Relaxed surfaces of SrRu2Ga2C (P4/mmm)

Miller indices refer to the conventional cell with roughly a = 4.1 Å, c = 5.8 Å. A slab's termination, or an adsorbate's site, needn't be the most stable one. Unless it was free, the lattice is the bulk crystal's, which may come from another functional.

A (001) slab (6 C, 12 Ga, 12 Ru and 6 Sr atoms), relaxed in r2SCAN:
36
Lattice="4.0995 0 0 0 8.199 0 0 0 32.7096" pbc="T T F"
Sr 0 0 7.918
Ga 2.05 2.182 8.978
Ga 2.05 6.017 8.978
C 0 0 10.605
Ru 2.05 0 10.635
Ru 0 2.069 10.62
C 0 4.1 10.578
Ru 2.05 4.1 10.644
Ru 0 6.13 10.62
Ga 2.05 2.038 12.155
Ga 2.05 6.161 12.155
Sr 0 0 13.475
Sr 0 4.1 13.474
Ga 2.05 2.045 14.784
Ga 2.05 6.154 14.784
Ru 2.05 4.1 16.342
C 0 0 16.356
Ru 2.05 0 16.368
Ru 0 2.05 16.355
C 0 4.1 16.353
Ru 0 6.149 16.355
Ga 2.05 2.055 17.926
Ga 2.05 6.144 17.926
Sr 0 0 19.236
Sr 0 4.1 19.234
Ga 2.05 2.062 20.555
Ga 2.05 6.137 20.555
C 0 0 22.132
Ru 2.05 0 22.066
Ru 0 2.03 22.089
C 0 4.1 22.105
Ru 2.05 4.1 22.074
Ru 0 6.169 22.089
Ga 2.05 1.918 23.732
Ga 2.05 6.281 23.732
Sr 0 4.1 24.791

A (001) slab (3 C, 6 Ga, 6 Ru and 3 Sr atoms), relaxed in r2SCAN with the first 8 atoms held:
18
Lattice="4.0995 0 0 0 4.0995 0 0 0 31.3932" pbc="T T F"
Ga 2.05 2.05 12.153
Sr 0 0 13.47
Ga 2.05 2.05 14.786
C 0 0 16.355
Ru 2.05 0 16.355
Ru 0 2.05 16.355
Ga 2.05 2.05 17.923
Sr 0 0 19.24
Sr 0 0 7.84
Ga 2.05 2.05 8.973
C 0 0 10.588
Ru 2.05 0 10.597
Ru 0 2.05 10.597
Ga 2.05 2.05 20.565
C 0 0 22.079
Ru 2.05 0 22.109
Ru 0 2.05 22.109
Ga 2.05 2.05 23.637

A (103) slab (12 C, 24 Ga, 24 Ru and 12 Sr atoms), relaxed in r2SCAN with the first 28 atoms held:
72
Lattice="8.199 0 0 0 13.5848 0 0 0 25.8472" pbc="T T F"
Ru 0 5.532 11.182
Ru 4.1 5.532 11.182
Sr 0 12.324 11.182
Sr 4.1 12.324 11.182
Ga 2.05 1.154 11.504
Ga 6.149 1.154 11.504
C 0 3.676 12.053
Ru 2.05 3.676 12.053
C 4.1 3.676 12.053
Ru 6.149 3.676 12.053
Ga 2.05 6.198 12.602
Ga 6.149 6.198 12.602
Ru 0 1.82 12.924
Ru 4.1 1.82 12.924
Sr 0 8.613 12.924
Sr 4.1 8.613 12.924
Ga 2.05 11.028 13.245
Ga 6.149 11.028 13.245
C 0 13.549 13.794
Ru 2.05 13.549 13.794
C 4.1 13.549 13.794
Ru 6.149 13.549 13.794
Ga 2.05 2.486 14.344
Ga 6.149 2.486 14.344
Sr 0 4.901 14.665
Sr 4.1 4.901 14.665
Ru 0 11.694 14.665
Ru 4.1 11.694 14.665
Sr 0 6.352 7.81
Ru 0 12.809 7.999
Ga 2.16 8.71 8.106
Ga 6.039 8.71 8.106
C 0 11.083 8.526
C 4.1 11.289 8.679
Ru 2.244 11.138 8.751
Ru 5.956 11.138 8.751
Ga 2.039 0.056 8.969
Ga 6.161 0.056 8.969
Sr 4.1 2.579 9.419
Ru 0 9.329 9.362
Sr 0 2.528 9.453
Ru 4.1 9.085 9.644
Ga 2.081 4.93 9.692
Ga 6.118 4.93 9.692
Ru 1.959 7.393 10.344
Ru 6.24 7.393 10.344
C 4.1 7.348 10.354
C 0 7.408 10.354
Ga 2.028 9.929 10.869
Ga 6.171 9.929 10.869
Ga 2.071 7.296 14.979
Ga 6.128 7.296 14.979
Ru 2.141 9.833 15.503
C 4.1 9.817 15.494
Ru 6.058 9.833 15.503
C 0 9.878 15.493
Ru 0 8.14 16.203
Ga 2.019 12.295 16.155
Ga 6.18 12.295 16.155
Sr 0 1.061 16.428
Sr 4.1 1.113 16.394
Ru 4.1 7.896 16.486
Ga 2.061 3.585 16.878
Ga 6.138 3.585 16.878
Ru 1.856 6.087 17.096
Ru 6.343 6.087 17.096
C 0 5.936 17.168
C 4.1 6.142 17.322
Ga 1.94 8.516 17.741
Ga 6.26 8.516 17.741
Ru 4.1 4.416 17.849
Sr 4.1 10.874 18.037
